Relaxed crystal structures

Li7W5O16 (P-1), relaxed in r2SCAN+U:
{"group": "P-1", "cell": {"a": 5.963, "b": 5.985, "c": 11.966, "alpha": 60.99, "beta": 61.52, "gamma": 60.44}, "sites": [["Li", "2i", 0.3827, 0.3677, 0.1985], ["Li", "2i", 0.3754, 0.3849, 0.6848], ["Li", "1a", 0, 0, 0], ["Li", "1b", 0, 0, 0.5], ["Li", "1g", 0, 0.5, 0.5], ["W", "2i", 0.0078, -0.028, 0.262], ["W", "1d", 0.5, 0, 0], ["W", "1c", 0, 0.5, 0], ["W", "1f", 0.5, 0, 0.5], ["O", "2i", 0.2485, 0.225, 0.1258], ["O", "2i", 0.2597, 0.2201, 0.6236], ["O", "2i", 0.8005, 0.2395, 0.1281], ["O", "2i", 0.773, 0.2225, 0.637], ["O", "2i", 0.2486, 0.7836, 0.1222], ["O", "2i", 0.2582, 0.787, 0.6185], ["O", "2i", 0.2672, 0.223, 0.3968], ["O", "2i", 0.2558, 0.2362, 0.8942]]}

Li7Ta5O16 (P1), no spin, relaxed in r2SCAN+U:
{"group": "P1", "cell": {"a": 6.019, "b": 6.012, "c": 9.715, "alpha": 89.55, "beta": 90.5, "gamma": 120.12}, "sites": [["Li", "1a", 0, 0, 0], ["Li", "1a", -0.002, 0.5169, 0.1928], ["Li", "1a", 0.1418, 0.3358, 0.5189], ["Li", "1a", 0.2682, 0.2573, 0.2587], ["Li", "1a", 0.3293, 0.1801, 0.8018], ["Li", "1a", 0.5209, 0.5168, -0.0007], ["Li", "1a", 0.6604, 0.8638, 0.7146], ["Ta", "1a", 0.0108, 0.5027, 0.8015], ["Ta", "1a", 0.1787, 0.8493, 0.5058], ["Ta", "1a", 0.5058, 1.0063, 0.023], ["Ta", "1a", 0.6646, 0.3637, 0.5162], ["Ta", "1a", 0.6959, 0.83, 0.2694], ["O", "1a", -0.0145, 0.5261, 0.4036], ["O", "1a", 0.0036, 1.0056, 0.3934], ["O", "1a", 0.168, 0.3467, 0.8765], ["O", "1a", 0.1816, 0.8326, 0.8929], ["O", "1a", 0.28, 0.6841, 0.6409], ["O", "1a", 0.3306, 0.1811, 0.6093], ["O", "1a", 0.3411, 0.1777, 0.0949], ["O", "1a", 0.3736, 0.7155, 0.1594], ["O", "1a", 0.5047, 0.023, 0.4106], ["O", "1a", 0.5106, 0.5198, 0.3932], ["O", "1a", 0.6549, 0.8616, 0.9082], ["O", "1a", 0.6832, 0.3348, 0.8927], ["O", "1a", 0.8042, 0.1448, 0.1575], ["O", "1a", 0.8233, 0.6947, 0.1528], ["O", "1a", 0.8301, 0.2375, 0.6417], ["O", "1a", 0.8433, 0.6786, 0.6272]]}

Li7Ta5O16 (P1), no spin, relaxed in r2SCAN+U:
{"group": "P1", "cell": {"a": 6.098, "b": 6.014, "c": 10.597, "alpha": 88.51, "beta": 107.09, "gamma": 121.09}, "sites": [["Li", "1a", 0, 0, 0], ["Li", "1a", 0.0197, 0.4999, 0.5241], ["Li", "1a", 0.1367, 0.0477, 0.7081], ["Li", "1a", 0.2825, 0.0911, 0.4157], ["Li", "1a", 0.2469, 0.5857, 0.8918], ["Li", "1a", 0.6388, 0.5441, 0.7081], ["Li", "1a", 0.6167, 0.043, 0.2073], ["Ta", "1a", 0.1336, 0.5303, 0.2157], ["Ta", "1a", 0.6394, 0.556, 0.2012], ["Ta", "1a", 0.6022, 0.2754, 0.943], ["Ta", "1a", 0.6324, 0.0398, 0.7075], ["Ta", "1a", 0.6726, 0.8134, 0.4724], ["O", "1a", 0.4228, 0.7013, 0.5761], ["O", "1a", 0.3837, 0.6521, 0.1033], ["O", "1a", 0.3918, 0.4346, 0.3226], ["O", "1a", 0.3839, 0.8745, 0.3252], ["O", "1a", 0.4096, 0.9397, 0.8365], ["O", "1a", 0.4142, 0.1634, 0.6054], ["O", "1a", 0.4108, 0.4104, 0.8482], ["O", "1a", 0.4267, 0.2088, 0.0891], ["O", "1a", 0.8441, 0.8857, 0.3262], ["O", "1a", 0.8608, 0.9276, 0.8105], ["O", "1a", 0.8483, 0.3844, 0.8394], ["O", "1a", 0.8645, 0.6809, 0.5689], ["O", "1a", 0.8828, 0.6527, 0.0942], ["O", "1a", 0.8769, 0.4342, 0.3134], ["O", "1a", 0.8798, 0.2071, 0.0912], ["O", "1a", 0.8604, 0.1471, 0.579]]}
